Relaxed structures from a DFT study of Cr on N's site in free-standing monolayer h-BN

They can include metastable forms and reference structures, such as a clean host or a free molecule. Learned potentials proposed many of the starting structures, and made any amorphous part.

A slab (B81CrN80, charge -1, net moment 4 μB), relaxed in r2SCAN+rVV10:
162
Lattice="22.4948 0 0 -11.2474 19.4811 0 0 0 16" pbc="T T F"
B 9.996 -0.001 6.829
B 12.5 -0.001 6.826
N 9.997 1.442 6.832
N 12.498 1.442 6.831
B 11.248 2.163 6.83
N 11.248 3.607 6.831
B 9.996 4.327 6.839
B 12.499 4.327 6.84
N 9.997 5.771 6.836
N 12.498 5.771 6.838
B 8.745 6.492 6.845
B 11.248 6.492 6.834
B 13.75 6.492 6.85
N 8.747 7.936 6.836
N 11.248 7.937 6.833
N 13.748 7.936 6.842
B 7.496 8.657 6.838
B 9.997 8.659 6.834
B 12.498 8.659 6.837
B 15 8.657 6.847
N -4.997 10.101 6.841
N -2.498 10.1 6.846
N 0 10.1 6.849
N 2.499 10.1 6.838
N 4.998 10.101 6.829
N 7.498 10.102 6.83
N 9.998 10.102 6.838
N 12.498 10.102 6.842
N 14.998 10.102 6.84
B -6.247 10.824 6.839
B -3.747 10.822 6.836
B -1.249 10.82 6.836
B 1.249 10.82 6.832
B 3.748 10.821 6.826
B 6.247 10.824 6.828
B 8.747 10.826 6.84
B 13.748 10.826 6.847
N -6.248 12.267 6.842
N -3.749 12.266 6.824
N -1.249 12.266 6.815
N 1.25 12.266 6.81
N 3.749 12.266 6.813
N 6.249 12.267 6.83
B -4.999 12.99 6.837
B -2.499 12.987 6.818
B 0 12.987 6.809
B 2.5 12.987 6.81
B 5 12.99 6.825
N -4.999 14.432 6.849
N -2.499 14.431 6.816
N 0 14.431 6.803
N 2.5 14.431 6.808
N 5 14.432 6.836
B -3.751 15.154 6.838
B -1.25 15.152 6.81
B 1.251 15.152 6.806
B 3.752 15.154 6.828
N -1.25 16.595 6.813
N 1.251 16.595 6.809
N 3.751 16.596 6.842
B -2.502 17.317 6.835
B 0 17.317 6.811
B 2.503 17.317 6.828
N -2.501 18.759 6.843
N 0 18.759 6.816
N 2.502 18.759 6.836
B 7.492 0 6.885
B 15.004 0 6.878
N 7.496 1.442 6.89
N 14.999 1.442 6.885
B 6.24 2.162 6.95
B 8.744 2.162 6.858
B 13.752 2.163 6.856
B 16.255 2.162 6.946
N 6.247 3.606 6.941
N 8.747 3.606 6.855
N 13.749 3.606 6.856
N 16.248 3.607 6.941
B 7.492 4.326 6.886
B 15.003 4.326 6.888
N 4.997 5.771 6.939
N 7.497 5.771 6.869
N 14.998 5.771 6.874
N 17.498 5.771 6.945
B 3.742 6.488 6.946
B 6.243 6.49 6.885
B 16.252 6.49 6.892
N -3.747 7.936 6.895
N -1.248 7.934 6.926
N 1.248 7.933 6.922
N 3.747 7.935 6.885
N 6.247 7.936 6.853
N 16.248 7.936 6.863
B -4.995 8.656 6.865
B -2.496 8.653 6.888
B 0 8.653 6.9
B 2.496 8.653 6.88
B 4.995 8.655 6.854
B 11.248 10.826 6.85
N 8.748 12.268 6.856
N 11.248 12.268 6.875
N 13.747 12.268 6.864
B -7.498 12.992 6.866
B 7.499 12.992 6.855
B 9.998 12.994 6.889
B 12.497 12.994 6.894
N -7.498 14.433 6.897
N 7.499 14.433 6.886
N 9.998 14.432 6.942
N 12.497 14.432 6.947
B -6.251 15.158 6.89
B 6.252 15.158 6.878
B 8.75 15.161 6.947
N -6.251 16.598 6.93
N -3.75 16.596 6.853
N 6.251 16.598 6.917
B -5.004 17.319 6.904
B 5.004 17.32 6.892
N -5.002 18.76 6.927
N 5.003 18.76 6.917
B 4.989 0.001 7.02
B 17.507 0.002 7.01
N 4.998 1.442 7.027
N 17.497 1.443 7.02
B 4.989 4.324 6.998
B 17.506 4.324 7
N -2.499 5.772 7.028
N 2.499 5.772 7.023
B -3.742 6.488 6.954
B -1.246 6.484 7.019
B 1.246 6.484 7.015
B -8.75 15.161 6.956
B 11.248 15.163 7.002
N -8.748 16.596 7.03
N 8.749 16.596 7.021
B -7.504 17.325 7.022
B 7.505 17.325 7.01
N 3.752 3.609 7.119
N 18.743 3.609 7.119
N 0 5.766 7.096
N 11.248 16.592 7.12
N -7.503 18.762 7.1
N 7.504 18.763 7.089
B 3.739 2.159 7.162
B 18.756 2.159 7.158
B -2.49 4.323 7.162
B 2.49 4.323 7.16
B -9.998 17.327 7.164
B 9.998 17.327 7.159
B 2.491 0.005 7.305
B 20.005 0.005 7.297
B 0 4.319 7.303
N 2.515 1.448 7.374
N 19.98 1.448 7.368
N -1.262 3.619 7.372
N 1.262 3.619 7.372
N -9.994 18.743 7.375
N 9.995 18.743 7.37
B 1.302 2.195 7.781
B 21.193 2.194 7.778
B 11.247 19.42 7.779
Cr -0.002 1.443 9.197

A slab (B81CrN80, charge -1, net moment 2 μB), relaxed in HSE06:
162
Lattice="22.4557 0 0 -11.2278 19.4472 0 0 0 16" pbc="T T F"
B -1.247 10.801 6.848
B 1.247 10.801 6.849
N -3.742 12.245 6.836
N -1.247 12.244 6.824
N 1.247 12.244 6.825
N 3.742 12.245 6.839
B -2.495 12.965 6.826
B 0 12.964 6.819
B 2.495 12.965 6.829
N -2.495 14.406 6.824
N 0 14.405 6.813
N 2.495 14.406 6.827
B -3.745 15.128 6.848
B -1.248 15.126 6.819
B 1.248 15.126 6.821
N -1.248 16.566 6.825
N 1.248 16.566 6.827
B -2.498 17.287 6.849
B 0 17.287 6.829
N 0 18.727 6.839
B 7.479 -0.001 6.907
B 9.978 -0.001 6.853
B 12.478 -0.001 6.854
B 14.977 -0.001 6.91
N 7.482 1.44 6.919
N 9.979 1.44 6.863
N 12.477 1.44 6.864
N 14.974 1.439 6.921
B 8.728 2.158 6.89
B 11.228 2.159 6.864
B 13.728 2.158 6.892
N 8.731 3.6 6.894
N 11.228 3.6 6.869
N 13.725 3.6 6.894
B 7.478 4.318 6.926
B 9.978 4.319 6.877
B 12.478 4.319 6.878
B 14.978 4.318 6.927
N 7.483 5.761 6.912
N 9.979 5.761 6.875
N 12.476 5.761 6.875
N 14.973 5.761 6.911
B 6.231 6.478 6.926
B 8.729 6.48 6.886
B 11.228 6.481 6.871
B 13.727 6.48 6.885
B 16.225 6.478 6.926
N -3.74 7.921 6.917
N -1.246 7.92 6.943
N 1.246 7.92 6.944
N 3.74 7.921 6.919
N 6.236 7.922 6.894
N 8.732 7.923 6.876
N 11.228 7.923 6.869
N 13.724 7.923 6.874
N 16.22 7.922 6.892
B -4.985 8.64 6.888
B -2.491 8.638 6.905
B 0 8.637 6.916
B 2.491 8.638 6.907
B 4.986 8.64 6.891
B 7.482 8.642 6.878
B 9.979 8.644 6.872
B 12.477 8.644 6.871
B 14.974 8.642 6.876
N -4.989 10.083 6.861
N -2.494 10.082 6.86
N 0 10.082 6.863
N 2.494 10.082 6.862
N 4.989 10.083 6.864
N 7.484 10.084 6.869
N 9.98 10.085 6.876
N 12.476 10.085 6.875
N 14.971 10.084 6.867
B -6.236 10.805 6.861
B -3.741 10.802 6.851
B 3.741 10.802 6.853
B 6.236 10.805 6.864
B 8.732 10.807 6.878
B 11.228 10.808 6.886
B 13.724 10.807 6.876
N -6.238 12.246 6.861
N 6.238 12.246 6.865
N 8.733 12.247 6.896
N 11.228 12.247 6.912
N 13.723 12.247 6.893
B -7.486 12.971 6.889
B -4.991 12.967 6.851
B 4.991 12.967 6.855
B 7.486 12.97 6.893
B 9.981 12.973 6.928
B 12.475 12.973 6.927
N -7.486 14.409 6.919
N -4.991 14.407 6.861
N 4.991 14.407 6.865
N 7.486 14.409 6.922
B -6.241 15.132 6.906
B 3.745 15.128 6.852
B 6.241 15.132 6.911
N -6.239 16.569 6.945
N -3.744 16.567 6.864
N 3.744 16.567 6.868
N 6.239 16.569 6.949
B -4.995 17.289 6.917
B 2.498 17.287 6.852
B 4.995 17.289 6.922
N -4.993 18.727 6.945
N -2.497 18.727 6.862
N 2.497 18.727 6.865
N 4.993 18.727 6.949
B 4.979 0.001 7.039
B 17.476 0.001 7.043
B 6.227 2.157 6.982
B 16.229 2.157 6.984
N 6.235 3.6 6.98
N 16.221 3.6 6.981
B 4.978 4.315 7.038
B 17.478 4.315 7.039
N 4.987 5.76 6.98
N 17.469 5.76 6.979
B -3.734 6.475 6.981
B -1.243 6.473 7.038
B 1.243 6.473 7.038
B 3.734 6.475 6.982
N 9.981 14.409 6.983
N 12.475 14.409 6.981
B -8.735 15.137 6.982
B 8.735 15.137 6.985
B 11.228 15.14 7.04
B -7.491 17.295 7.039
B 7.491 17.295 7.043
N 4.987 1.439 7.054
N 17.469 1.439 7.057
N -2.492 5.76 7.053
N 0 5.758 7.115
N 2.493 5.76 7.053
N -8.733 16.569 7.055
N 8.733 16.569 7.058
N -7.489 18.729 7.116
N 7.489 18.729 7.12
B 3.728 2.153 7.193
B 18.728 2.153 7.195
N 3.743 3.602 7.158
N 18.713 3.602 7.159
B -2.48 4.312 7.193
B 2.481 4.312 7.193
N 11.228 16.566 7.16
B -9.981 17.303 7.195
B 9.981 17.303 7.196
B 2.486 0.005 7.318
B 19.97 0.005 7.32
B 0 4.311 7.317
N 2.506 1.442 7.397
N 19.95 1.442 7.399
N -1.254 3.61 7.397
N 1.254 3.61 7.396
N -9.976 18.717 7.398
N 9.976 18.717 7.399
B 1.289 2.185 7.81
B 21.167 2.185 7.811
B 11.228 19.399 7.811
Cr 0.001 1.441 9.187

A slab (B81CrN80, charge -1, net moment 4 μB), relaxed in HSE06:
162
Lattice="22.4557 0 0 -11.2278 19.4472 0 0 0 16" pbc="T T F"
B 9.978 -0.001 6.811
B 12.478 -0.001 6.81
N 9.979 1.44 6.815
N 12.476 1.44 6.814
B 8.728 2.159 6.841
B 11.228 2.159 6.812
B 13.727 2.159 6.839
N 8.731 3.6 6.838
N 11.228 3.6 6.813
N 13.724 3.6 6.838
B 9.978 4.319 6.82
B 12.478 4.319 6.82
N 9.98 5.761 6.816
N 12.476 5.761 6.816
B 8.73 6.481 6.826
B 11.228 6.481 6.812
B 13.726 6.481 6.827
N 6.236 7.922 6.837
N 8.732 7.923 6.815
N 11.228 7.923 6.809
N 13.724 7.923 6.818
N 16.22 7.922 6.841
B -4.986 8.64 6.843
B 4.986 8.64 6.839
B 7.482 8.642 6.82
B 9.979 8.644 6.812
B 12.476 8.644 6.813
B 14.973 8.642 6.823
N -4.989 10.083 6.819
N -2.494 10.082 6.826
N 0 10.082 6.831
N 2.494 10.082 6.823
N 4.989 10.083 6.814
N 7.484 10.084 6.812
N 9.98 10.085 6.817
N 12.476 10.085 6.818
N 14.971 10.084 6.817
B -6.236 10.805 6.817
B -3.741 10.803 6.815
B -1.247 10.801 6.817
B 1.247 10.801 6.815
B 3.741 10.803 6.81
B 6.236 10.805 6.812
B 8.732 10.807 6.821
B 11.228 10.808 6.828
B 13.724 10.807 6.824
N -6.237 12.246 6.82
N -3.742 12.245 6.803
N -1.247 12.244 6.794
N 1.247 12.244 6.792
N 3.742 12.245 6.797
N 6.238 12.246 6.814
N 8.733 12.246 6.838
N 13.723 12.246 6.842
B -7.486 12.97 6.845
B -4.99 12.967 6.816
B -2.495 12.965 6.796
B 0 12.964 6.789
B 2.495 12.965 6.792
B 4.991 12.967 6.81
B 7.486 12.97 6.84
N -4.991 14.407 6.828
N -2.495 14.406 6.795
N 0 14.405 6.782
N 2.496 14.406 6.791
N 4.991 14.407 6.822
B -3.744 15.128 6.818
B -1.248 15.126 6.789
B 1.248 15.126 6.787
B 3.745 15.128 6.813
N -3.744 16.567 6.834
N -1.248 16.566 6.793
N 1.248 16.566 6.791
N 3.744 16.567 6.829
B -2.498 17.287 6.817
B 0 17.286 6.793
B 2.498 17.287 6.813
N -2.497 18.727 6.825
N 0 18.727 6.798
N 2.497 18.727 6.822
B 7.479 0 6.869
B 14.977 0 6.865
N 7.483 1.44 6.873
N 14.973 1.44 6.871
B 6.229 2.158 6.935
B 16.226 2.158 6.933
N 6.236 3.6 6.925
N 16.22 3.6 6.924
B 7.479 4.318 6.869
B 14.977 4.318 6.87
N 4.989 5.761 6.924
N 7.484 5.761 6.852
N 14.972 5.761 6.853
N 17.467 5.761 6.926
B -3.736 6.476 6.935
B 3.736 6.476 6.933
B 6.232 6.479 6.869
B 16.224 6.479 6.871
N -3.741 7.921 6.875
N -1.246 7.919 6.91
N 1.246 7.919 6.909
N 3.741 7.921 6.872
B -2.491 8.638 6.869
B 0 8.637 6.884
B 2.491 8.637 6.867
N 11.228 12.247 6.854
B 9.981 12.972 6.87
B 12.475 12.972 6.872
N -7.486 14.408 6.877
N 7.486 14.408 6.872
N 9.98 14.407 6.925
N 12.475 14.407 6.927
B -8.734 15.134 6.937
B -6.241 15.132 6.871
B 6.241 15.132 6.866
B 8.735 15.134 6.934
N -6.24 16.569 6.913
N 6.241 16.569 6.907
B -4.995 17.289 6.887
B 4.996 17.289 6.882
N -4.994 18.727 6.912
N 4.994 18.727 6.907
B 4.98 0.001 7.007
B 17.476 0.002 7.004
N 4.99 1.44 7.014
N 17.466 1.44 7.011
B 4.981 4.316 6.983
B 17.475 4.316 6.983
N -2.494 5.762 7.013
N 2.495 5.762 7.012
B -1.243 6.472 7.006
B 1.244 6.472 7.005
B 11.228 15.136 6.984
N -8.733 16.567 7.015
N 8.733 16.567 7.012
B -7.492 17.295 7.008
B 7.492 17.295 7.004
N 3.746 3.603 7.107
N 18.71 3.603 7.106
N 0 5.755 7.088
N 11.228 16.563 7.106
N -7.491 18.73 7.091
N 7.492 18.731 7.087
B 3.734 2.156 7.153
B 18.722 2.156 7.152
B -2.486 4.316 7.152
B 2.486 4.316 7.152
B -9.98 17.297 7.153
B 9.981 17.297 7.152
B 2.486 0.006 7.302
B 19.97 0.006 7.3
B 0 4.311 7.301
N 2.513 1.447 7.373
N 19.943 1.447 7.371
N -1.262 3.613 7.371
N 1.262 3.612 7.372
N -9.978 18.709 7.372
N 9.978 18.709 7.37
B 1.307 2.195 7.788
B 21.148 2.195 7.788
B 11.228 19.382 7.781
Cr 0 1.439 9.218

A slab (B81CrN80, charge -1, net moment 6 μB), relaxed in HSE06:
162
Lattice="22.4557 0 0 -11.2278 19.4472 0 0 0 16" pbc="T T F"
N -2.448 5.687 6.821
N 17.496 5.733 6.795
N 12.492 5.764 6.846
N 14.992 5.753 6.811
B -3.696 6.427 6.792
B 13.745 6.48 6.811
B 16.249 6.463 6.786
N -3.719 7.885 6.77
N -1.233 7.887 6.82
N 11.243 7.931 6.831
N 13.739 7.924 6.783
N 16.237 7.91 6.758
B -4.966 8.621 6.759
B -2.477 8.612 6.789
B 14.989 8.641 6.763
B 9.994 8.654 6.849
B 12.491 8.652 6.798
N -4.982 10.072 6.757
N -2.491 10.064 6.788
N 0 10.066 6.84
N 9.991 10.097 6.831
N 12.485 10.096 6.784
N 14.979 10.088 6.754
B -6.23 10.808 6.759
B -3.737 10.794 6.78
B -1.247 10.788 6.82
B 11.237 10.824 6.806
B 13.731 10.821 6.768
N -3.748 12.241 6.801
N -1.255 12.234 6.838
N -6.243 12.257 6.775
N 11.232 12.267 6.807
N 13.722 12.267 6.774
B -7.492 12.997 6.785
B -4.996 12.974 6.803
B -2.502 12.961 6.836
B 9.984 12.992 6.846
B 12.475 13.001 6.797
N -7.505 14.445 6.813
N -5.005 14.419 6.837
N 12.466 14.446 6.816
B -8.756 15.194 6.83
B -6.255 15.156 6.845
B 22.314 0.24 6.925
B 21.346 1.918 6.918
B 13.73 2.156 6.941
N -1.149 3.455 6.89
N 11.24 3.604 6.926
N 13.738 3.598 6.895
N 16.241 3.586 6.888
N 18.754 3.559 6.877
B -2.406 4.212 6.856
B 9.992 4.326 6.942
B 12.491 4.321 6.887
B 14.996 4.31 6.863
B 17.509 4.288 6.852
N 9.996 5.769 6.907
B -1.217 6.43 6.856
B 8.746 6.49 6.928
B 11.244 6.488 6.859
N 1.254 7.903 6.916
N 6.25 7.93 6.938
N 8.747 7.932 6.888
B 0.007 8.617 6.857
B 2.497 8.629 6.918
B 4.996 8.642 6.928
B 7.495 8.651 6.898
N 2.494 10.073 6.883
N 4.994 10.083 6.891
N 7.494 10.092 6.871
B 1.244 10.789 6.865
B 3.74 10.796 6.887
B 6.241 10.807 6.881
B 8.741 10.818 6.851
N 1.24 12.233 6.873
N 3.736 12.237 6.891
N 6.237 12.246 6.886
N 8.738 12.259 6.856
B -0.009 12.955 6.871
B 2.486 12.955 6.897
B 4.984 12.959 6.905
B 7.485 12.973 6.889
N -2.508 14.404 6.87
N -0.013 14.398 6.901
N 2.482 14.395 6.926
N 4.977 14.396 6.939
N 7.479 14.41 6.929
N 9.98 14.433 6.876
B -3.756 15.133 6.874
B -1.26 15.122 6.904
B 1.234 15.118 6.931
B 8.727 15.145 6.936
B 11.222 15.18 6.859
N -8.773 16.645 6.867
N -6.261 16.596 6.89
N -3.758 16.574 6.916
N -1.261 16.564 6.936
N 11.213 16.622 6.89
B -7.514 17.339 6.915
B -5.009 17.305 6.934
B -2.509 17.29 6.944
B -10.029 17.418 6.885
N -10.057 18.886 6.916
B 7.474 0.008 7.004
B 9.972 0.001 6.977
N 7.488 1.449 7.036
N 9.982 1.443 6.98
N 12.477 1.439 6.958
N 14.972 1.433 6.97
N 17.469 1.422 7.012
N 19.968 1.392 7.043
B 16.232 2.146 6.958
B 18.743 2.124 6.99
B 8.735 2.166 7.006
B 11.232 2.162 6.955
N 8.745 3.608 6.995
B 7.497 4.329 7.034
N 0.023 5.715 6.958
N 7.501 5.771 6.993
B 1.257 6.454 6.992
B 3.751 6.479 7.041
B 6.249 6.488 7.003
N 3.751 7.921 6.956
B 3.729 15.116 6.954
B 6.225 15.119 6.963
N 1.232 16.559 6.96
N 3.724 16.555 6.988
N 6.215 16.551 7.014
N 8.719 16.577 7
B -0.013 17.283 6.958
B 2.481 17.279 6.983
B 4.972 17.275 7.017
B 7.462 17.275 7.037
B 9.964 17.33 6.991
N -5.004 18.742 6.996
N -2.504 18.731 6.974
N -0.01 18.725 6.972
N 2.481 18.72 6.99
N 4.966 18.713 7.031
N -7.515 18.771 7.016
N 9.942 18.757 7.045
B 1.239 19.444 6.976
B 3.731 19.439 7.001
B 6.216 19.432 7.047
B 4.97 0.022 7.057
B 2.454 0.07 7.121
N 4.995 1.458 7.137
B 6.239 2.171 7.098
N 6.254 3.613 7.112
B 0.039 4.253 7.084
N 2.512 5.758 7.083
N 5.007 5.772 7.079
N 7.441 18.701 7.074
B 8.683 19.418 7.073
B 5.003 4.331 7.166
B 3.745 2.176 7.282
N 3.769 3.619 7.293
B 2.508 4.32 7.256
N 2.508 1.471 7.419
N 1.278 3.603 7.396
B 1.304 2.202 7.836
Cr -0.197 1.344 9.246

A slab (B81CrN80, charge -2, net moment 3 μB), relaxed in r2SCAN+rVV10:
162
Lattice="22.4948 0 0 -11.2474 19.4811 0 0 0 16" pbc="T T F"
N -1.249 12.265 6.842
N 1.25 12.265 6.841
B -2.499 12.987 6.845
B 0 12.987 6.836
B 2.5 12.987 6.844
N -2.499 14.431 6.842
N 0 14.43 6.828
N 2.5 14.431 6.84
B -1.25 15.152 6.836
B 1.251 15.152 6.835
N -1.25 16.595 6.841
N 1.25 16.595 6.841
B 0 17.317 6.844
B 7.492 -0.001 6.924
B 9.996 -0.001 6.871
B 12.499 -0.001 6.87
B 15.003 -0.001 6.924
N 7.496 1.442 6.937
N 9.997 1.442 6.882
N 12.498 1.442 6.882
N 15 1.442 6.937
B 8.743 2.162 6.91
B 11.248 2.163 6.883
B 13.752 2.162 6.91
N 8.746 3.606 6.914
N 11.248 3.607 6.889
N 13.749 3.606 6.914
B 7.491 4.325 6.947
B 9.996 4.327 6.898
B 12.5 4.327 6.898
B 15.004 4.325 6.947
N 7.496 5.771 6.932
N 9.997 5.771 6.896
N 12.498 5.771 6.897
N 14.999 5.771 6.933
B 6.242 6.489 6.946
B 8.745 6.492 6.906
B 11.248 6.492 6.893
B 13.751 6.492 6.907
B 16.253 6.489 6.948
N -3.747 7.935 6.939
N 3.747 7.935 6.937
N 6.247 7.935 6.913
N 8.747 7.936 6.896
N 11.248 7.937 6.89
N 13.748 7.936 6.897
N 16.249 7.936 6.915
B -4.994 8.655 6.911
B -2.496 8.653 6.926
B 0 8.653 6.935
B 2.496 8.653 6.924
B 4.995 8.655 6.909
B 7.495 8.657 6.897
B 9.997 8.659 6.892
B 12.498 8.659 6.893
B 15 8.657 6.899
N -4.997 10.101 6.883
N -2.498 10.1 6.881
N 0 10.1 6.881
N 2.499 10.1 6.879
N 4.998 10.101 6.88
N 7.498 10.102 6.887
N 9.998 10.102 6.896
N 12.498 10.102 6.896
N 14.998 10.102 6.889
B -6.247 10.824 6.883
B -3.747 10.821 6.872
B -1.249 10.82 6.867
B 1.249 10.82 6.866
B 3.748 10.821 6.87
B 6.247 10.824 6.881
B 8.747 10.826 6.897
B 11.248 10.827 6.906
B 13.748 10.826 6.898
N -6.248 12.267 6.882
N -3.749 12.266 6.856
N 3.749 12.266 6.854
N 6.249 12.267 6.88
N 8.748 12.268 6.912
N 11.248 12.268 6.931
N 13.747 12.268 6.914
B -7.499 12.993 6.91
B -4.999 12.989 6.871
B 5 12.989 6.869
B 7.499 12.993 6.908
B 9.998 12.995 6.945
B 12.497 12.995 6.946
N -7.499 14.433 6.937
N -4.999 14.432 6.88
N 5 14.432 6.878
N 7.499 14.433 6.936
B -6.251 15.158 6.924
B -3.751 15.154 6.866
B 3.751 15.154 6.865
B 6.252 15.158 6.923
N -3.75 16.596 6.881
N 3.75 16.596 6.88
B -5.003 17.319 6.934
B -2.502 17.317 6.866
B 2.502 17.317 6.865
B 5.004 17.319 6.933
N -2.501 18.759 6.879
N 0 18.759 6.855
N 2.501 18.759 6.879
B 6.239 2.161 7.001
B 16.257 2.161 7.001
N 6.246 3.606 7
N 16.249 3.606 7
N 4.996 5.77 7
N 17.499 5.77 7.001
B -3.741 6.487 7.002
B 3.741 6.487 7
N -1.248 7.934 6.962
N 1.249 7.934 6.961
N 9.998 14.434 6.998
N 12.497 14.434 6.999
B -8.75 15.162 7
B 8.75 15.162 6.999
N -6.25 16.597 6.961
N 6.25 16.597 6.959
N -5.001 18.76 6.961
N 5.002 18.76 6.96
B 4.989 0.001 7.054
B 17.506 0 7.053
N 4.996 1.442 7.07
N 17.499 1.442 7.07
B 4.988 4.322 7.058
B 17.508 4.322 7.059
N -2.497 5.77 7.072
N 0 5.769 7.128
N 2.497 5.77 7.071
B -1.245 6.485 7.055
B 1.246 6.485 7.055
B 11.248 15.165 7.057
N -8.748 16.598 7.07
N 8.749 16.598 7.069
B -7.503 17.325 7.054
B 7.504 17.325 7.053
N -7.501 18.761 7.127
N 7.502 18.761 7.126
B 3.735 2.157 7.208
B 18.76 2.157 7.208
N 3.75 3.608 7.176
N 18.745 3.608 7.177
B -2.485 4.321 7.209
B 2.486 4.321 7.208
N 11.248 16.595 7.175
B -9.998 17.333 7.207
B 9.998 17.333 7.207
B 2.492 0.005 7.326
B 20.004 0.004 7.325
B 0 4.32 7.327
N 2.511 1.443 7.405
N 19.985 1.443 7.404
N -1.255 3.617 7.405
N 1.256 3.617 7.405
N -9.992 18.75 7.404
N 9.993 18.75 7.403
B 1.292 2.188 7.814
B 21.204 2.188 7.814
B 11.248 19.433 7.813
Cr 0 1.443 9.172

A slab (B81CrN80, charge -2, net moment 3 μB), relaxed in HSE06:
162
Lattice="22.4557 0 0 -11.2278 19.4472 0 0 0 16" pbc="T T F"
N -2.494 10.082 6.85
B -3.742 10.802 6.842
B -1.247 10.801 6.839
B 1.247 10.801 6.844
N -3.743 12.244 6.829
N -1.247 12.244 6.818
N 1.248 12.244 6.824
N 3.743 12.245 6.843
B -4.991 12.966 6.845
B -2.496 12.964 6.822
B 0 12.964 6.818
B 2.496 12.964 6.833
N -2.495 14.405 6.822
N 0 14.405 6.815
N 2.496 14.406 6.835
B -3.745 15.127 6.846
B -1.248 15.126 6.822
B 1.249 15.126 6.828
N -1.248 16.566 6.831
N 1.248 16.566 6.838
B 0 17.287 6.839
B 7.479 0 6.91
B 9.978 0 6.864
B 12.478 0 6.87
B 14.977 0 6.928
N 7.482 1.439 6.923
N 9.979 1.44 6.875
N 12.477 1.44 6.88
N 14.974 1.439 6.939
B 8.728 2.16 6.899
B 11.228 2.16 6.878
B 13.728 2.159 6.908
N 8.731 3.6 6.902
N 11.228 3.6 6.882
N 13.725 3.6 6.908
B 7.479 4.318 6.931
B 9.978 4.32 6.888
B 12.478 4.32 6.89
B 14.977 4.318 6.937
N 7.483 5.761 6.916
N 9.98 5.761 6.886
N 12.476 5.761 6.886
N 14.973 5.761 6.917
B 6.232 6.478 6.928
B 8.73 6.481 6.893
B 11.228 6.481 6.881
B 13.726 6.48 6.892
B 16.224 6.478 6.926
N -3.74 7.92 6.908
N -1.246 7.919 6.929
N 1.246 7.92 6.932
N 3.74 7.921 6.914
N 6.236 7.922 6.896
N 8.732 7.923 6.883
N 11.228 7.923 6.877
N 13.724 7.922 6.879
N 16.22 7.921 6.89
B -4.987 8.639 6.882
B -2.492 8.637 6.894
B 0 8.637 6.905
B 2.492 8.637 6.899
B 4.987 8.639 6.89
B 7.483 8.642 6.883
B 9.98 8.643 6.879
B 12.476 8.643 6.876
B 14.973 8.642 6.876
N -4.989 10.083 6.853
N 0 10.082 6.854
N 2.494 10.082 6.858
N 4.989 10.083 6.865
N 7.485 10.084 6.875
N 9.98 10.085 6.883
N 12.476 10.085 6.878
N 14.971 10.084 6.865
B -6.237 10.804 6.856
B 3.742 10.802 6.854
B 6.238 10.804 6.87
B 8.733 10.806 6.885
B 11.228 10.807 6.89
B 13.723 10.806 6.876
N -6.238 12.246 6.856
N 6.238 12.246 6.873
N 8.733 12.247 6.903
N 11.228 12.247 6.916
N 13.723 12.247 6.892
B -7.487 12.97 6.886
B 4.992 12.967 6.863
B 7.487 12.97 6.902
B 9.981 12.972 6.935
B 12.475 12.972 6.928
N -7.486 14.409 6.915
N -4.991 14.407 6.856
N 4.991 14.407 6.877
N 7.486 14.408 6.935
B -6.241 15.131 6.903
B 3.745 15.127 6.864
B 6.241 15.131 6.925
N -6.24 16.569 6.942
N -3.744 16.567 6.864
N 3.744 16.567 6.883
B -4.995 17.289 6.916
B -2.498 17.287 6.853
B 2.498 17.287 6.867
B 4.995 17.289 6.94
N -4.993 18.727 6.944
N -2.497 18.727 6.868
N 0 18.727 6.851
N 2.497 18.727 6.882
B 4.98 0.001 7.037
N 4.987 1.439 7.05
B 6.228 2.158 6.982
B 16.228 2.158 6.999
N 6.235 3.6 6.98
N 16.221 3.6 6.991
B 4.979 4.315 7.033
B 17.477 4.315 7.042
N -2.492 5.76 7.042
N 2.493 5.76 7.042
N 4.987 5.76 6.976
N 17.469 5.76 6.977
B -3.735 6.474 6.973
B -1.243 6.472 7.024
B 1.243 6.472 7.025
B 3.735 6.475 6.975
N 9.981 14.409 6.99
N 12.475 14.409 6.982
B -8.735 15.136 6.981
B 8.736 15.136 6.997
B 11.228 15.139 7.046
N 6.24 16.569 6.967
B -7.491 17.295 7.037
N 4.993 18.727 6.968
B 17.476 0.001 7.061
N 17.469 1.439 7.072
N 3.743 3.601 7.148
N 0 5.757 7.099
N -8.733 16.569 7.054
N 8.733 16.569 7.073
B 7.491 17.295 7.061
N -7.489 18.729 7.113
N 7.489 18.729 7.138
B 3.728 2.153 7.185
B 18.728 2.154 7.203
N 18.713 3.602 7.16
B -2.481 4.313 7.186
B 2.481 4.312 7.181
N 11.228 16.566 7.167
B -9.981 17.303 7.197
B 9.982 17.303 7.208
B 2.486 0.005 7.314
B 19.97 0.006 7.334
B 0 4.311 7.304
N 2.506 1.442 7.386
N 19.95 1.443 7.405
N -1.254 3.611 7.387
N 1.254 3.61 7.382
N -9.975 18.716 7.399
N 9.977 18.717 7.411
B 1.291 2.186 7.799
B 21.168 2.188 7.808
B 11.231 19.4 7.815
Cr 0.006 1.45 9.185
